Relaxed structures from a DFT study of a Si vacancy near the interface of SiO2 on Si(001) (model 3)

They can include metastable forms and reference structures, such as a clean host or a free molecule. Learned potentials proposed many of the starting structures, and made any amorphous part.

A periodic cell (H12O138Si265, charge +1, net moment 1 μB), relaxed in HSE06:
415
Lattice="10.8886 10.8886 0 -10.8886 10.8886 0 0.5359 0.1607 30.0152" pbc="T T T"
O 2.364 8.653 0.047
O -8.112 8.198 0.144
O -2.574 2.72 0.238
O -2.471 13.473 0.252
H 2.217 13.683 0.491
Si -6.994 9.307 0.637
Si 3.728 9.463 0.554
Si 1.626 18.01 0.627
Si 1.289 1.286 0.712
Si -4.249 6.571 0.722
Si 9.113 9.108 0.747
Si -6.324 14.859 0.675
Si -1.483 3.806 0.839
Si 7.394 7.389 0.763
Si -3.402 12.222 0.782
Si 1.475 12.454 0.81
Si 7.265 12.46 0.794
Si -1.455 14.642 0.835
Si 4.485 15.072 0.758
Si 5.434 8.233 1.829
Si 2.802 16.334 1.885
Si -2.606 16.394 1.946
Si 3.004 5.202 1.975
Si -2.68 5.419 2.048
Si -5.443 8.13 1.994
Si -0.37 8.769 1.994
Si -8.076 10.917 1.981
Si 0.054 19.101 1.988
Si 0.036 2.624 2.146
Si -2.222 10.563 2.105
Si 8.282 10.842 2.114
Si 2.794 10.996 2.065
Si -5.04 13.473 2.075
Si 5.71 13.651 2.132
Si -0.014 13.503 2.236
Si 4.198 6.781 3.248
Si 1.483 4.045 3.33
Si -1.286 6.926 3.252
Si -3.952 9.473 3.312
Si 6.754 9.556 3.342
Si -6.643 12.245 3.318
Si 1.469 14.966 3.341
Si -9.458 9.568 3.357
Si 1.38 9.626 3.376
Si 4.22 12.302 3.396
Si -3.908 15.027 3.4
Si 4.133 17.647 3.376
Si -1.211 17.659 3.363
Si -3.93 4.115 3.542
Si 9.621 12.166 3.511
Si -1.283 12.137 3.586
Si 0.115 5.499 4.606
Si 2.792 8.156 4.606
Si 8.222 8.163 4.643
Si -2.649 8.139 4.743
Si -5.316 10.861 4.68
Si -8.031 13.59 4.7
Si 2.839 13.651 4.74
Si 0.139 16.326 4.741
Si -5.345 16.357 4.699
Si 2.785 19.053 4.702
Si 5.526 10.92 4.775
Si -2.616 13.629 4.791
Si 8.299 13.586 4.824
Si 5.519 16.356 4.792
Si 0.124 21.743 4.816
Si 0.146 10.89 4.9
Si 1.467 6.815 6.024
Si -6.695 9.511 6.046
Si 4.135 9.514 6.039
Si -1.2 4.119 6.055
Si -3.987 6.809 6.134
Si -1.279 9.499 6.125
Si -9.39 12.246 6.097
Si -3.999 12.246 6.084
Si 6.901 12.252 6.144
Si -6.698 14.985 6.053
Si -1.212 14.96 6.111
Si 4.179 14.988 6.133
Si -3.977 17.704 6.066
Si 1.469 17.698 6.101
Si -1.302 20.379 6.075
Si 1.505 12.292 6.152
Si 0.138 2.74 7.435
Si -2.592 5.429 7.437
Si 2.825 5.456 7.411
Si 0.109 8.138 7.433
Si 5.53 8.18 7.411
Si -8.042 10.874 7.431
Si -5.351 13.62 7.425
Si -2.606 16.332 7.421
Si 0.079 19.04 7.435
Si -5.352 8.188 7.462
Si -2.628 10.898 7.458
Si 2.836 10.879 7.456
Si 8.273 10.877 7.464
Si 0.124 13.622 7.5
Si 5.549 13.625 7.474
Si 2.828 16.356 7.483
Si 1.493 4.087 8.795
Si -1.235 6.782 8.796
Si 4.188 6.817 8.79
Si 1.454 9.517 8.791
Si 6.883 9.534 8.801
Si -3.996 9.553 8.819
Si -1.26 12.249 8.831
Si -6.706 12.264 8.775
Si 4.191 12.252 8.799
Si 9.644 12.262 8.8
Si -3.965 14.97 8.781
Si 1.484 14.979 8.838
Si 6.938 14.973 8.813
Si -1.252 17.674 8.796
Si 4.196 17.713 8.839
Si 1.457 20.408 8.777
Si 5.571 5.448 10.14
Si 8.258 8.147 10.117
Si -2.616 8.151 10.118
Si 11.009 10.886 10.15
Si 2.856 2.73 10.158
Si 0.126 5.424 10.154
Si 2.823 8.179 10.163
Si -5.363 10.94 10.156
Si 0.11 10.871 10.167
Si 5.538 10.923 10.161
Si -2.625 13.624 10.183
Si 2.858 13.611 10.175
Si 8.28 13.611 10.188
Si 0.111 16.326 10.168
Si 5.585 16.341 10.169
Si 2.81 19.078 10.177
Si -1.227 4.086 11.534
Si 4.231 4.089 11.517
Si -3.942 6.813 11.524
Si 1.489 6.773 11.511
Si 6.933 6.803 11.513
Si -1.278 9.494 11.485
Si 9.61 9.501 11.466
Si -6.724 9.593 11.511
Si 4.17 9.581 11.511
Si -9.387 12.243 11.498
Si 1.497 12.234 11.506
Si -4.031 12.294 11.541
Si 6.871 12.28 11.545
Si -1.24 14.979 11.536
Si 4.236 14.973 11.528
Si 1.478 17.668 11.522
Si 0.156 2.705 12.843
Si 0.062 8.092 12.824
Si -5.332 8.224 12.799
Si 5.559 8.214 12.799
Si -2.69 10.845 12.794
Si 8.211 10.837 12.803
Si 0.147 13.593 12.839
Si 0.049 18.991 12.823
Si 2.899 5.449 12.88
Si -2.582 5.452 12.907
Si -8.058 10.929 12.935
Si 2.833 10.92 12.934
Si -2.594 16.341 12.907
Si 2.895 16.337 12.877
Si -5.345 13.671 12.978
Si 5.551 13.66 12.979
Si 1.422 9.44 14.123
Si -1.305 12.202 14.052
Si 9.595 12.199 14.057
Si 1.416 20.334 14.118
Si 1.548 4.051 14.204
Si 4.267 6.889 14.193
Si -4.023 9.53 14.232
Si 6.871 9.515 14.235
Si 1.545 14.936 14.198
Si 4.263 17.778 14.186
Si -1.239 6.791 14.309
Si 6.956 15.047 14.328
Si -3.94 15.052 14.334
Si -1.253 17.684 14.309
Si -6.707 12.301 14.363
Si 4.185 12.293 14.364
Si -0.018 10.761 15.376
Si 10.873 10.754 15.388
Si 2.811 8.178 15.51
Si -2.525 13.564 15.509
Si 8.371 13.561 15.509
Si 0.2 16.279 15.549
Si 2.803 19.066 15.503
Si 0.205 5.389 15.562
Si -5.139 5.764 15.633
Si 5.754 5.769 15.648
Si -2.647 8.198 15.613
Si 8.23 8.184 15.638
Si 3.028 2.977 15.737
Si -5.321 10.909 15.658
Si 5.57 10.895 15.656
Si 3.026 13.863 15.732
O 1.047 0.871 16.123
O 1.039 11.782 16.096
Si -0.796 14.547 16.749
Si -0.786 3.647 16.753
Si 4.202 4.634 16.847
Si 4.199 15.521 16.844
Si 1.779 6.563 16.861
Si -6.894 9.634 16.868
Si 4.001 9.63 16.885
Si -1.51 9.763 16.878
Si 9.378 9.751 16.887
Si 7.252 12.039 16.895
Si -3.639 12.051 16.909
Si 1.77 17.448 16.855
Si 0.817 2.021 17.238
O 2.33 2.616 17.228
Si -3.988 7.137 17.226
Si 0.808 12.918 17.226
O 2.323 13.51 17.223
Si 6.894 7.128 17.27
O 2.996 5.608 17.401
O -2.559 10.916 17.407
O 8.331 10.911 17.408
O 2.991 16.498 17.391
H -7.803 10.563 17.591
H 3.086 10.571 17.587
H -1.194 4.038 18.113
O -5.887 14.9 18.118
H -1.215 14.949 18.103
O 4.989 14.895 18.121
O 1.058 7.218 18.161
O -0.917 8.994 18.198
O -4.149 12.902 18.206
O 6.724 12.89 18.183
O 1.036 18.086 18.157
O -0.921 19.876 18.211
Si -5.512 8.547 18.359
Si 5.361 8.536 18.397
O 0.323 1.28 18.584
O 0.313 12.157 18.561
O -3.353 4.454 18.85
O -1.338 6.436 18.898
Si -0.287 7.678 18.912
Si -4.602 14.301 18.877
Si 6.291 14.295 18.851
O -3.358 15.35 18.924
Si -0.289 18.563 18.93
O -1.352 17.331 18.964
Si -2.909 6.012 19.08
O -4.908 9.829 19.211
Si -2.922 16.909 19.159
O 5.983 9.807 19.253
O -6.101 7.523 19.508
O 4.754 7.519 19.545
Si 0.042 12.13 20.145
Si 0.036 1.236 20.165
O 0.138 8.118 20.408
O -5.09 14.024 20.375
O 5.848 14.016 20.363
O 0.17 19.011 20.412
O 9.332 12.036 20.504
O -1.547 12.073 20.502
O -3.155 6.29 20.674
Si -5.233 10.406 20.694
Si 5.663 10.382 20.738
O -10.179 10.761 20.737
O 0.698 10.758 20.718
O -6.225 11.676 20.739
O 0.69 13.471 20.738
O 0.653 2.579 20.782
O 4.701 11.673 20.775
O -3.166 17.193 20.757
Si -6.295 7.672 21.112
O -7.649 13.819 21.106
O 3.282 13.825 21.051
Si 4.561 7.66 21.152
Si -6.174 13.212 21.245
Si 4.753 13.222 21.236
O -3.845 10.894 21.334
Si 0.036 9.422 21.354
O 7.057 10.842 21.39
Si 0.066 20.305 21.371
O 1.58 4.939 21.499
O 3.05 7.224 21.514
O -5.959 9.207 21.515
O 1.64 15.825 21.477
O 3.08 18.125 21.463
O 4.908 9.196 21.552
O -1.54 9.7 21.609
O 9.377 9.679 21.64
Si -2.29 11.132 21.601
Si 8.614 11.102 21.626
Si 1.816 14.205 21.619
Si 1.772 3.321 21.665
O -5.318 6.714 21.959
O 5.529 6.693 22.001
Si -3.835 6.116 22.133
Si -3.873 17.002 22.21
Si 2.407 16.952 22.341
Si 2.346 6.057 22.38
O -3.883 4.575 22.643
O -3.926 15.449 22.683
O 0.773 9.148 22.755
O -5.622 13.352 22.761
O 5.276 13.403 22.76
O 0.817 20.023 22.763
O -2.133 11.822 23.043
O 8.793 11.815 23.056
O 1.578 13.681 23.124
O 3.582 16.167 23.132
O 1.518 2.812 23.175
O 3.476 5.219 23.18
O -3.082 6.982 23.281
O -3.178 17.846 23.414
O 1.392 6.72 23.494
O 1.465 17.592 23.475
Si -4.674 14.348 23.615
Si 6.259 14.381 23.596
H 1.928 3.261 23.917
H 2.007 14.121 23.861
Si 0.706 18.932 23.941
Si 0.697 8.095 23.969
O -0.813 18.529 24.194
O -0.818 7.751 24.334
O 7.281 13.451 24.43
Si -2.739 12.1 24.498
Si 8.183 12.112 24.506
O -3.633 13.442 24.452
Si 3.952 5.099 24.706
Si -2.279 7.213 24.66
O -5.582 15.128 24.704
O 5.388 15.199 24.695
Si 4.006 16.021 24.668
Si -2.249 18.086 24.717
O -3.631 10.815 24.97
O 7.312 10.824 25.001
H 3.393 10.279 25.107
O 4.207 6.56 25.32
O 1.394 8.73 25.269
O 2.796 15.166 25.329
O 1.329 19.533 25.287
O -2.2 5.783 25.444
O 4.184 17.45 25.388
O 2.74 4.335 25.468
O -1.477 12.355 25.474
O 9.437 12.395 25.488
O -2.133 16.685 25.541
O -2.954 8.327 25.633
O 8.136 8.397 25.707
O 5.64 8.747 25.72
O -5.442 8.88 25.739
Si -3.969 9.554 25.925
H -8.079 10.623 25.853
Si 7.024 9.553 25.967
Si 2.53 9.572 26.056
O 0.866 13.613 26.174
O 0.761 2.862 26.342
Si 4.688 7.633 26.419
Si -6.323 7.716 26.446
Si -8.765 9.46 26.425
Si -0.625 13.107 26.608
Si 2.111 14.524 26.636
Si -0.722 2.291 26.686
Si 2.074 3.689 26.787
Si -1.881 5.211 26.918
O 3.399 8.478 26.925
O -1.622 3.614 27.012
O -7.652 8.418 27.035
O 1.867 10.691 27.023
O -1.445 14.463 26.998
Si -1.877 16.034 26.999
O -3.918 10.118 27.45
O -7.739 13.544 27.41
O 3.253 13.66 27.382
O -0.611 6.029 27.499
O 6.931 10.187 27.471
O -5.538 14.987 27.468
O 5.442 15.193 27.478
O 5.439 6.785 27.594
O -5.467 6.961 27.638
O 1.663 15.709 27.62
O 1.08 20.864 27.552
O 5.494 12.451 27.728
O -0.692 16.895 27.719
O 1.739 4.879 27.841
O -3.174 5.551 27.846
O -0.366 11.963 27.752
O -5.469 12.277 27.786
O -3.24 16.189 27.843
O 10.331 12.091 27.883
Si 4.715 13.83 28.011
Si -4.742 5.605 28.102
Si -6.265 13.659 28.056
Si -4.814 16.279 28.143
Si 0.893 11.054 28.259
Si -4.685 11.054 28.523
Si 6.149 11.166 28.496
Si 0.545 5.69 28.584
Si 11.011 10.779 28.573
Si 0.583 16.407 28.587
O 0.531 9.614 28.932
O 9.91 9.758 29.195
O 1.087 7.04 29.281
O -5.747 10.139 29.34
O 4.995 10.328 29.273
O 1.353 17.612 29.331
H -3.171 18.179 29.336
O 1.622 11.931 29.393
O -3.585 11.685 29.516
O 7.189 11.807 29.541
H -3.095 7.384 29.56
O -6.392 13.908 29.649
O 4.654 14.182 29.587
O 0.046 15.313 29.64
O -0.118 4.686 29.655
H 2.388 2.394 29.764
O -4.84 5.561 29.843
O -5.037 16.154 29.752
Si 1.276 8.535 29.918
O -9.928 11.244 29.869

A periodic cell (H12O138Si265), relaxed in HSE06:
415
Lattice="10.8886 10.8886 0 -10.8886 10.8886 0 0.5359 0.1607 30.0152" pbc="T T T"
O 2.357 8.696 0.008
O -2.558 2.721 0.249
O -8.115 8.197 0.152
O -2.479 13.476 0.261
H 2.23 13.687 0.536
Si -7.001 9.31 0.648
Si 3.731 9.455 0.554
Si 1.621 18.012 0.638
Si 1.277 1.286 0.719
Si -4.245 6.571 0.734
Si -6.433 14.95 0.722
Si -1.463 3.812 0.843
Si 7.377 7.388 0.775
Si 9.1 9.102 0.754
Si -3.432 12.242 0.805
Si 1.478 12.456 0.824
Si 7.277 12.464 0.797
Si -1.467 14.644 0.844
Si 4.481 15.07 0.766
Si 2.781 5.41 1.732
Si 5.409 8.205 1.849
Si 2.799 16.334 1.893
Si -5.442 8.133 2
Si -0.363 8.756 1.997
Si -8.079 10.924 1.988
Si -5.089 13.515 2.049
Si -2.619 16.392 1.955
Si 0.047 19.102 1.996
Si -2.671 5.418 2.054
Si -2.227 10.568 2.097
Si 8.282 10.841 2.121
Si 2.792 10.984 2.068
Si 5.712 13.647 2.134
Si 0.069 2.658 2.161
Si -0.022 13.502 2.241
Si 4.141 6.695 3.189
Si 1.576 4.093 3.274
Si -1.265 6.914 3.259
Si -3.945 9.475 3.317
Si 6.746 9.546 3.336
Si -6.643 12.257 3.321
Si 1.465 14.963 3.346
Si -9.461 9.57 3.359
Si 1.388 9.605 3.38
Si 4.22 12.295 3.395
Si -3.928 15.022 3.402
Si 4.134 17.648 3.381
Si -1.218 17.656 3.365
Si -3.926 4.113 3.542
Si 9.636 12.179 3.496
Si -1.288 12.13 3.589
Si 0.148 5.468 4.584
Si 2.816 8.126 4.583
Si 8.215 8.161 4.646
Si 5.523 5.482 4.683
Si -2.64 8.132 4.738
Si -5.32 10.864 4.674
Si -8.044 13.601 4.691
Si 2.84 13.647 4.74
Si 0.134 16.325 4.744
Si 2.783 19.054 4.704
Si -2.582 2.694 4.821
Si 5.527 10.912 4.775
Si -2.623 13.629 4.785
Si 5.522 16.354 4.792
Si 0.124 21.75 4.816
Si 0.149 10.883 4.893
Si -1.185 4.118 6.045
Si 1.471 6.809 6.009
Si -6.693 9.512 6.044
Si 4.133 9.499 6.028
Si -6.694 14.98 6.044
Si -3.98 6.807 6.132
Si -1.275 9.494 6.124
Si -9.382 12.249 6.092
Si -4 12.243 6.082
Si 6.904 12.248 6.137
Si 1.505 12.285 6.149
Si -1.217 14.956 6.109
Si 4.181 14.985 6.132
Si -3.986 17.694 6.059
Si 1.468 17.696 6.101
Si -1.303 20.38 6.07
Si 0.14 2.735 7.432
Si -2.583 5.422 7.429
Si 2.828 5.452 7.402
Si 0.116 8.13 7.425
Si 5.532 8.176 7.408
Si -8.045 10.872 7.43
Si 2.841 10.87 7.448
Si -5.351 13.62 7.422
Si -2.608 16.333 7.418
Si 0.078 19.041 7.433
Si -5.35 8.185 7.458
Si -2.626 10.894 7.453
Si 8.273 10.876 7.462
Si 0.124 13.619 7.496
Si 5.553 13.621 7.47
Si 2.829 16.354 7.481
Si 1.496 4.085 8.789
Si -1.232 6.78 8.79
Si 4.187 6.812 8.785
Si 1.456 9.513 8.786
Si 6.883 9.531 8.797
Si -3.995 9.551 8.815
Si -1.259 12.246 8.827
Si 4.192 12.247 8.793
Si -6.704 12.261 8.772
Si 9.646 12.26 8.797
Si -3.964 14.967 8.778
Si 1.484 14.976 8.835
Si 6.942 14.97 8.807
Si -1.252 17.671 8.793
Si 4.198 17.711 8.837
Si 1.459 20.404 8.777
Si 0.128 5.421 10.149
Si 5.571 5.447 10.136
Si -2.614 8.148 10.113
Si 8.259 8.145 10.115
Si 11.009 10.883 10.148
Si 2.856 2.728 10.153
Si 2.825 8.176 10.158
Si -5.362 10.937 10.153
Si 0.112 10.868 10.162
Si 5.539 10.921 10.158
Si -2.623 13.622 10.18
Si 2.86 13.607 10.17
Si 8.282 13.608 10.185
Si 0.113 16.325 10.166
Si 5.588 16.338 10.165
Si 2.811 19.074 10.176
Si -1.226 4.085 11.53
Si 4.231 4.087 11.513
Si -3.941 6.812 11.521
Si 1.49 6.771 11.508
Si 6.933 6.801 11.51
Si -1.277 9.492 11.48
Si 9.61 9.499 11.464
Si -6.723 9.591 11.509
Si 4.17 9.579 11.507
Si -9.386 12.242 11.495
Si 1.498 12.232 11.502
Si -4.029 12.291 11.538
Si 6.872 12.279 11.542
Si -1.239 14.977 11.533
Si 4.238 14.97 11.523
Si 1.48 17.665 11.522
Si 0.157 2.704 12.84
Si 0.063 8.091 12.821
Si -5.331 8.222 12.796
Si 5.559 8.213 12.797
Si -2.687 10.843 12.792
Si 8.212 10.836 12.802
Si 0.149 13.592 12.836
Si 0.05 18.99 12.822
Si -2.581 5.45 12.904
Si 2.9 5.447 12.877
Si -8.057 10.928 12.933
Si 2.834 10.919 12.932
Si -2.594 16.34 12.905
Si 2.897 16.333 12.876
Si -5.345 13.67 12.975
Si 5.552 13.659 12.977
Si -1.303 12.201 14.05
Si 1.422 9.44 14.121
Si 9.597 12.199 14.056
Si 1.417 20.334 14.118
Si 1.549 4.05 14.202
Si 4.268 6.888 14.191
Si -4.022 9.529 14.229
Si 6.871 9.514 14.233
Si 1.546 14.934 14.198
Si 4.264 17.777 14.184
Si -1.239 6.79 14.307
Si 6.957 15.047 14.326
Si -3.939 15.051 14.331
Si -1.253 17.683 14.308
Si -6.706 12.301 14.36
Si 4.185 12.292 14.362
Si -0.018 10.759 15.375
Si 10.872 10.754 15.387
Si 2.811 8.177 15.509
Si -2.524 13.563 15.507
Si 8.371 13.56 15.507
Si 0.201 16.277 15.548
Si 2.804 19.065 15.502
Si 0.206 5.388 15.561
Si -5.138 5.763 15.633
Si 5.754 5.768 15.646
Si -2.648 8.195 15.613
Si 8.229 8.182 15.637
Si 3.029 2.977 15.734
Si -5.319 10.909 15.655
Si 5.571 10.895 15.654
Si 3.026 13.862 15.732
O 1.044 0.865 16.133
O 1.038 11.775 16.106
Si -0.796 14.546 16.748
Si -0.786 3.647 16.751
Si 4.202 4.633 16.845
Si 4.199 15.52 16.842
Si 1.779 6.562 16.86
Si -6.893 9.635 16.865
Si 4.001 9.63 16.883
Si 9.376 9.75 16.884
Si -1.511 9.761 16.875
Si 7.253 12.04 16.894
Si -3.638 12.05 16.907
Si 1.77 17.448 16.854
Si 0.817 2.022 17.24
O 2.329 2.616 17.227
Si -3.99 7.138 17.228
Si 0.808 12.917 17.23
O 2.322 13.508 17.224
Si 6.892 7.128 17.271
O 2.996 5.607 17.401
O -2.558 10.915 17.407
O 8.332 10.91 17.409
O 2.992 16.496 17.393
H -7.801 10.564 17.59
H 3.087 10.569 17.587
H -1.194 4.039 18.111
O -5.887 14.899 18.117
H -1.215 14.949 18.102
O 4.989 14.895 18.121
O 1.057 7.216 18.163
O -0.916 8.994 18.196
O -4.147 12.902 18.205
O 6.726 12.891 18.184
O 1.036 18.084 18.158
O -0.92 19.876 18.21
Si -5.513 8.55 18.359
Si 5.359 8.536 18.397
O 0.327 1.29 18.593
O 0.315 12.164 18.571
Si 6.292 14.296 18.85
O -3.352 4.456 18.853
O -1.339 6.437 18.903
Si -0.287 7.679 18.912
Si -4.602 14.301 18.875
O -3.358 15.351 18.924
Si -0.289 18.564 18.93
O -1.353 17.332 18.967
Si -2.911 6.015 19.084
O -4.908 9.831 19.213
Si -2.923 16.91 19.16
O 5.98 9.809 19.253
O -6.108 7.528 19.508
O 4.75 7.523 19.547
Si 0.036 1.241 20.172
Si 0.042 12.134 20.154
O 0.137 8.12 20.408
O -5.089 14.024 20.374
O 5.848 14.019 20.363
O 0.17 19.014 20.413
O 9.331 12.041 20.507
O -1.548 12.078 20.508
O -3.157 6.291 20.678
Si -5.236 10.41 20.695
Si 5.66 10.386 20.736
O -10.181 10.763 20.742
O 0.694 10.759 20.726
O -6.228 11.679 20.739
O 0.652 2.581 20.798
O 4.698 11.678 20.774
O 0.691 13.472 20.752
O -3.168 17.192 20.759
Si -6.3 7.676 21.112
O -7.649 13.825 21.102
O 3.283 13.832 21.053
Si 4.559 7.664 21.154
Si -6.175 13.216 21.244
Si 4.753 13.227 21.238
O -3.849 10.901 21.336
Si 0.03 9.421 21.358
O 7.054 10.846 21.387
Si 0.062 20.306 21.373
O 1.58 4.943 21.512
O 3.048 7.228 21.518
O -5.963 9.212 21.516
O 1.637 15.828 21.49
O 3.076 18.128 21.466
O 4.903 9.202 21.551
O -1.548 9.7 21.603
O 9.373 9.681 21.637
Si -2.293 11.135 21.605
Si 8.612 11.106 21.627
Si 1.819 14.208 21.629
Si 1.775 3.325 21.674
O -5.322 6.717 21.956
O 5.529 6.701 22.001
Si -3.839 6.122 22.138
Si -3.875 17.005 22.213
Si 2.348 6.062 22.391
Si 2.407 16.957 22.351
O -3.888 4.581 22.649
O -3.934 15.452 22.684
O 0.757 9.146 22.762
O -5.625 13.356 22.761
O 5.278 13.406 22.76
O 0.809 20.024 22.766
O -2.131 11.818 23.049
O 8.79 11.816 23.057
O 1.59 13.679 23.133
O 3.584 16.174 23.139
O 1.534 2.812 23.185
O 3.482 5.228 23.188
O -3.093 6.994 23.285
O -3.176 17.847 23.414
O 1.392 6.727 23.502
O 1.466 17.6 23.484
Si -4.679 14.351 23.619
Si 6.257 14.383 23.601
H 1.936 3.267 23.928
H 2.004 14.128 23.874
Si 0.687 8.096 23.981
Si 0.702 18.939 23.951
O -0.815 18.529 24.201
O -0.826 7.74 24.341
O -3.633 13.444 24.447
O 7.283 13.454 24.429
Si -2.74 12.102 24.504
Si 8.181 12.112 24.51
Si 3.949 5.1 24.718
Si -2.293 7.215 24.67
O -5.586 15.125 24.71
O 5.381 15.195 24.7
Si 4.002 16.024 24.677
Si -2.253 18.089 24.725
O -3.636 10.819 24.97
O 7.303 10.826 24.996
H 3.376 10.287 25.116
O 4.206 6.559 25.332
O 1.381 8.738 25.276
O 2.786 15.176 25.333
O 1.325 19.546 25.292
O -2.23 5.78 25.443
O 4.187 17.452 25.394
O 2.729 4.331 25.462
O -1.48 12.36 25.479
O 9.437 12.388 25.489
O -2.96 8.337 25.64
O -2.142 16.69 25.55
O 8.13 8.405 25.705
O 5.633 8.751 25.724
O -5.448 8.883 25.745
Si -3.977 9.564 25.936
H -8.08 10.626 25.872
Si 7.016 9.559 25.97
Si 2.518 9.577 26.069
O 0.858 13.624 26.175
O 0.753 2.862 26.347
Si 4.685 7.636 26.432
Si -8.77 9.463 26.441
Si -6.325 7.719 26.456
Si -0.631 13.116 26.617
Si 2.104 14.53 26.643
Si -0.727 2.287 26.692
Si 2.068 3.692 26.792
Si -1.892 5.204 26.915
O 3.392 8.482 26.926
O -1.64 3.605 27.002
O -7.658 8.414 27.04
O 1.853 10.693 27.035
O -1.455 14.47 27
Si -1.889 16.042 27.013
O -7.742 13.553 27.412
O 3.253 13.665 27.376
O -0.615 6.019 27.469
O -3.936 10.142 27.452
O 6.933 10.199 27.469
O -5.549 15.006 27.484
O 5.437 15.199 27.481
O 5.441 6.8 27.604
O -5.466 6.964 27.645
O 1.658 15.712 27.629
O 1.076 20.864 27.568
O 5.492 12.456 27.731
O -0.695 16.898 27.723
O 1.731 4.889 27.831
O -0.369 11.979 27.761
O -5.484 12.303 27.828
O -3.177 5.548 27.852
O 10.324 12.084 27.885
O -3.249 16.198 27.854
Si 4.712 13.834 28.015
Si -4.744 5.606 28.115
Si -6.282 13.689 28.095
Si -4.824 16.291 28.175
Si 0.889 11.072 28.278
Si -4.698 11.07 28.543
Si 6.155 11.175 28.503
Si 0.538 5.705 28.572
Si 10.998 10.775 28.589
Si 0.575 16.409 28.598
O 0.515 9.65 28.967
O 1.053 7.084 29.217
O 9.896 9.747 29.196
O -5.754 10.136 29.346
O 5.011 10.336 29.284
O 1.35 17.612 29.339
H -3.166 18.181 29.344
O 1.634 11.971 29.385
O -3.588 11.682 29.531
O 7.205 11.826 29.532
O -0.14 4.708 29.64
H -3.099 7.382 29.567
O 4.646 14.188 29.589
O 0.036 15.314 29.645
H 2.378 2.357 29.738
O -6.439 13.963 29.672
O -5.04 16.175 29.775
O -4.843 5.561 29.851
Si 1.276 8.541 29.918
O -9.959 11.237 29.894
